Relaxed point defects in Pd2Pt8Zn (C2/m)

Each is one defect in a periodic cell, named by the atoms that it adds and removes. Nearby atoms may have rearranged, and its site needn't be the most stable one. Unless it was free, the lattice is the bulk crystal's, which may come from another functional.

One interstitial H atom (HPd8Pt32Zn4), relaxed in r2SCAN with the lattice free:
45
Lattice="-5.4693 -1.9511 -5.996 7.0931 -5.8553 0.0018 -1.6311 -7.8164 6.0052" pbc="T T T"
Pt -3.876 -3.901 -4.957
Pt 0.53 -5.845 -4.352
Pd -2.155 -5.847 -3.795
H 3.516 -6.824 -3.575
Pt -4.913 -5.854 -3.364
Pt 2.108 -7.849 -3.331
Pt -0.585 -7.812 -2.639
Pt -0.549 -3.909 -2.64
Pd -3.331 -7.81 -2.208
Pd -3.328 -3.903 -2.207
Pd 3.792 -5.815 -2.134
Pt -6.013 -7.808 -1.673
Pt 1.063 -9.773 -1.628
Pt 1.076 -5.854 -1.624
Pt -1.62 -9.77 -1.053
Pt -1.612 -5.856 -1.057
Pt -1.602 -1.959 -1.05
Pt -4.388 -5.849 -0.551
Pt -4.397 -9.767 -0.54
Pt 2.697 -7.816 -0.514
Pt 2.694 -3.893 -0.517
Zn -0.019 -11.706 -0.006
Zn 0 -7.813 -0.003
Zn -0.001 -3.905 -0.005
Pt -2.708 -11.724 0.525
Pt 4.386 -9.768 0.519
Pt -2.692 -7.816 0.518
Pt 4.397 -5.856 0.549
Pt 1.585 -13.615 0.982
Pt 1.607 -9.773 1.05
Pt 1.606 -5.859 1.05
Pt -1.071 -9.769 1.628
Pt 5.987 -7.835 1.633
Pt -1.083 -5.863 1.619
Pd 3.327 -11.723 2.196
Pd -3.723 -9.801 2.194
Pd 3.313 -7.82 2.204
Pt 0.555 -11.718 2.649
Pt 0.561 -7.817 2.638
Pt 4.897 -9.77 3.348
Pt -2.18 -7.815 3.351
Pd 2.14 -9.778 3.795
Pt -0.546 -9.762 4.358
Pt 3.871 -11.715 4.96
Zn -1.633 -7.814 5.999

One interstitial P atom (PPd12Pt48Zn6), relaxed in r2SCAN with the lattice free:
67
Lattice="-5.4565 -5.8982 -6.0088 5.4565 -5.8982 6.0088 -14.2114 0 0.0507" pbc="T T T"
Pt -8.136 -5.9 -5.463
Pt -10.947 -5.9 -4.906
Pt -13.635 -5.9 -4.356
Pd -16.306 -5.9 -3.868
Pd -9.228 -7.862 -3.774
Pd -9.228 -3.938 -3.774
Pt -5.037 -5.9 -3.499
Pt -12.009 -7.841 -3.314
Pt -12.009 -3.959 -3.314
Pt -14.728 -7.892 -2.623
Pt -7.648 -5.9 -2.633
Pt -14.728 -3.908 -2.623
Pd -3.29 -8.076 -2.229
Pd -10.378 -5.9 -2.185
Pd -3.29 -3.724 -2.229
P -3.331 -5.9 -2.069
Pt -13.049 -5.9 -1.652
Pt -13.096 -9.844 -1.638
Pt -6.014 -7.907 -1.607
Pt -6.014 -3.893 -1.607
Pt -13.096 -1.956 -1.638
Pt -1.572 -9.876 -1.048
Pt -8.696 -7.87 -1.04
Pt -8.696 -3.93 -1.04
Pt -1.572 -1.924 -1.048
Pt -1.413 -5.9 -0.944
Pt -4.407 -9.87 -0.48
Pt -11.488 -7.854 -0.505
Pt -11.488 -3.946 -0.505
Pt -4.407 -1.93 -0.48
Pt -4.589 -5.9 -0.27
Zn -7.113 -9.85 0.027
Zn -14.184 -7.922 0.032
Zn -7.194 -5.9 0.022
Zn -14.184 -3.878 0.032
Zn -7.113 -1.95 0.027
Pt -9.799 -9.813 0.536
Pt -2.728 -7.875 0.547
Pt -9.802 -5.9 0.521
Pt -2.728 -3.925 0.547
Pt -9.799 -1.987 0.536
Pt -12.605 -9.795 1.053
Pt -5.528 -7.961 1.115
Pt -12.638 -5.9 1.055
Pt -5.528 -3.839 1.115
Pt -12.605 -2.005 1.053
Pt -1.11 -9.774 1.643
Pt -1.11 -2.026 1.643
Pt -8.199 -7.871 1.66
Pt -1.148 -5.9 1.715
Pt -8.199 -3.929 1.66
Pd -10.874 -7.811 2.201
Pd -10.874 -3.989 2.201
Pd -3.794 -5.9 2.292
Pt 0.526 -7.82 2.618
Pt -6.538 -5.9 2.631
Pt 0.526 -3.98 2.618
Pt -2.204 -7.866 3.396
Pt -9.291 -5.9 3.368
Pt -2.204 -3.934 3.396
Pd -4.968 -7.877 3.831
Pd 2.127 -5.9 3.804
Pd -4.968 -3.923 3.831
Pt -0.559 -5.9 4.415
Pt -3.254 -5.9 4.994
Pt -6.042 -5.9 5.474
Zn -8.719 -5.9 5.973

One interstitial B atom (BPd12Pt48Zn6), relaxed in r2SCAN with the lattice free:
67
Lattice="-5.4477 -5.8796 -5.9912 5.4477 -5.8796 5.9912 -14.1726 0 0.0361" pbc="T T T"
Pt -8.128 -5.881 -5.454
Pt -10.925 -5.881 -4.916
Pt -13.609 -5.881 -4.34
Pd -9.212 -7.834 -3.773
Pd -16.284 -5.881 -3.823
Pd -9.212 -3.929 -3.773
Pt -4.947 -5.881 -3.394
Pt -11.976 -7.834 -3.328
Pt -11.976 -3.929 -3.328
Pt -14.699 -7.863 -2.623
Pt -7.631 -5.881 -2.623
Pt -14.699 -3.9 -2.623
Pd -3.295 -7.942 -2.2
Pd -10.383 -5.881 -2.185
Pd -3.295 -3.821 -2.2
B -3.3 -5.881 -2.143
Pt -13.071 -9.811 -1.632
Pt -6.01 -7.876 -1.616
Pt -13.065 -5.881 -1.634
Pt -6.01 -3.887 -1.616
Pt -13.071 -1.952 -1.632
Pt -1.585 -9.822 -1.044
Pt -8.687 -7.842 -1.04
Pt -1.545 -5.881 -1.019
Pt -8.687 -3.921 -1.04
Pt -1.585 -1.941 -1.044
Pt -4.391 -9.82 -0.499
Pt -11.469 -7.833 -0.511
Pt -11.469 -3.93 -0.511
Pt -4.391 -1.943 -0.499
Pt -4.456 -5.881 -0.427
Zn -7.091 -9.812 0.018
Zn -14.165 -7.859 0.022
Zn -7.111 -5.881 0.011
Zn -14.165 -3.904 0.022
Zn -7.091 -1.951 0.018
Pt -9.778 -9.79 0.535
Pt -9.777 -5.881 0.527
Pt -9.778 -1.973 0.535
Pt -2.7 -7.861 0.551
Pt -2.7 -3.902 0.551
Pt -12.57 -9.772 1.053
Pt -5.49 -7.88 1.074
Pt -12.582 -5.881 1.06
Pt -5.49 -3.883 1.074
Pt -12.57 -1.99 1.053
Pt -1.086 -9.781 1.646
Pt -8.171 -7.839 1.647
Pt -8.171 -3.924 1.647
Pt -1.086 -1.982 1.646
Pt -1.112 -5.881 1.657
Pd -10.848 -7.818 2.206
Pd -3.775 -5.881 2.228
Pd -10.848 -3.945 2.206
Pt 0.544 -7.819 2.624
Pt -6.522 -5.881 2.634
Pt 0.544 -3.944 2.624
Pt -2.199 -7.835 3.37
Pt -9.273 -5.881 3.366
Pt -2.199 -3.927 3.37
Pd -4.951 -7.844 3.808
Pd 2.13 -5.881 3.794
Pd -4.951 -3.919 3.808
Pt -0.55 -5.881 4.376
Pt -3.242 -5.881 4.966
Pt -6.027 -5.881 5.471
Zn -8.705 -5.881 5.996

One interstitial C atom (CPd12Pt48Zn6), relaxed in r2SCAN with the lattice free:
67
Lattice="-5.4504 -5.8812 -5.9918 5.4504 -5.8812 5.9918 -14.1715 0 0.0288" pbc="T T T"
Pt -8.139 -5.883 -5.458
Pt -10.931 -5.883 -4.921
Pt -13.615 -5.883 -4.34
Pd -9.216 -7.833 -3.775
Pd -16.301 -5.883 -3.811
Pd -9.216 -3.933 -3.775
Pt -4.93 -5.883 -3.364
Pt -11.977 -7.838 -3.334
Pt -11.977 -3.928 -3.334
Pt -14.686 -7.874 -2.632
Pt -7.633 -5.883 -2.625
Pt -14.686 -3.892 -2.632
Pd -3.294 -7.917 -2.201
Pd -10.389 -5.883 -2.19
Pd -3.294 -3.849 -2.201
C -3.31 -5.883 -2.141
Pt -13.067 -9.821 -1.641
Pt -6.023 -7.89 -1.612
Pt -13.077 -5.883 -1.627
Pt -6.023 -3.876 -1.612
Pt -13.067 -1.945 -1.641
Pt -1.584 -9.827 -1.043
Pt -8.692 -7.844 -1.045
Pt -1.574 -5.883 -1.041
Pt -8.692 -3.922 -1.045
Pt -1.584 -1.939 -1.043
Pt -4.391 -9.82 -0.506
Pt -11.467 -7.835 -0.518
Pt -4.428 -5.883 -0.454
Pt -11.467 -3.931 -0.518
Pt -4.391 -1.946 -0.506
Zn -7.092 -9.817 0.018
Zn -14.17 -7.856 0.014
Zn -7.102 -5.883 0.005
Zn -14.17 -3.91 0.014
Zn -7.092 -1.949 0.018
Pt -9.779 -9.798 0.532
Pt -9.777 -5.883 0.521
Pt -9.779 -1.968 0.532
Pt -2.694 -7.878 0.561
Pt -2.694 -3.888 0.561
Pt -12.574 -9.767 1.038
Pt -12.574 -1.999 1.038
Pt -5.486 -7.871 1.068
Pt -12.574 -5.883 1.06
Pt -5.486 -3.895 1.068
Pt -1.08 -9.8 1.65
Pt -8.169 -7.838 1.636
Pt -1.102 -5.883 1.636
Pt -8.169 -3.928 1.636
Pt -1.08 -1.966 1.65
Pd -10.847 -7.825 2.204
Pd -3.769 -5.883 2.215
Pd -10.847 -3.941 2.204
Pt 0.548 -7.825 2.627
Pt -6.519 -5.883 2.629
Pt 0.548 -3.941 2.627
Pt -2.196 -7.834 3.363
Pt -9.272 -5.883 3.358
Pt -2.196 -3.932 3.363
Pd -4.946 -7.843 3.801
Pd 2.134 -5.883 3.794
Pd -4.946 -3.923 3.801
Pt -0.546 -5.883 4.368
Pt -3.237 -5.883 4.961
Pt -6.02 -5.883 5.471
Zn -8.701 -5.883 5.999

One interstitial O atom (OPd12Pt48Zn6), relaxed in r2SCAN with the lattice free:
67
Lattice="-5.4763 -5.8847 -6.0107 5.4394 -5.8622 6.0225 -14.1825 -0.0449 0.0211" pbc="T T T"
Pt -8.081 -5.825 -5.505
Pt -10.938 -5.879 -4.967
Pt -13.675 -5.873 -4.311
Pd -9.28 -7.892 -3.829
Pd -16.367 -5.913 -3.781
Pd -9.219 -3.932 -3.814
Pt -4.939 -5.92 -3.437
Pt -11.988 -3.959 -3.352
Pt -12.016 -7.864 -3.338
Pt -7.715 -5.96 -2.716
Pt -14.762 -7.851 -2.643
Pt -14.765 -3.962 -2.616
Pd -3.365 -7.827 -2.221
Pd -10.436 -5.923 -2.209
Pd -3.362 -3.922 -2.199
Pt -6.076 -4.098 -1.839
Pt -13.117 -9.801 -1.61
Pt -6.042 -7.857 -1.639
Pt -13.119 -5.909 -1.613
Pt -13.078 -2.038 -1.621
Pt -1.61 -9.734 -1.091
Pt -1.645 -5.875 -1.051
Pt -8.699 -3.984 -1.054
Pt -1.534 -1.945 -1.061
Pt -8.724 -7.87 -1.031
Pt -4.141 -1.779 -0.581
Pt -4.413 -9.785 -0.525
Pt -11.507 -7.847 -0.485
Pt -4.455 -5.892 -0.502
Pt -11.486 -3.981 -0.511
O -5.741 -2.909 -0.28
Zn -7.117 -9.815 0.015
Zn -14.199 -7.845 0.021
Zn -7.133 -5.934 0.024
Zn -0.021 -3.943 0.005
Zn -7.331 -1.82 0.084
Pt -2.736 -7.819 0.514
Pt -9.8 -5.911 0.547
Pt -2.725 -3.936 0.516
Pt -9.833 -9.811 0.579
Pt -9.842 -2.002 0.558
Pt -12.603 -9.81 1.086
Pt -5.518 -7.862 1.077
Pt -12.595 -5.909 1.077
Pt -12.595 -2.024 1.06
Pt -5.481 -4.106 1.292
Pt -1.104 -9.758 1.559
Pt -1.114 -1.992 1.63
Pt -8.204 -7.879 1.668
Pt -1.109 -5.887 1.653
Pt -8.174 -3.968 1.67
Pd -10.886 -7.86 2.25
Pd -10.861 -3.939 2.214
Pd -3.771 -5.939 2.27
Pt 0.536 -3.912 2.637
Pt 0.537 -7.821 2.67
Pt -6.557 -5.973 2.764
Pt -2.204 -7.85 3.389
Pt -9.27 -5.902 3.384
Pt -2.214 -3.926 3.368
Pd 2.187 -5.782 3.766
Pd -4.947 -7.889 3.855
Pd -4.966 -3.944 3.912
Pt -0.542 -5.853 4.366
Pt -3.275 -5.855 4.989
Pt -6.053 -5.909 5.537
Zn -8.708 -5.893 6.005
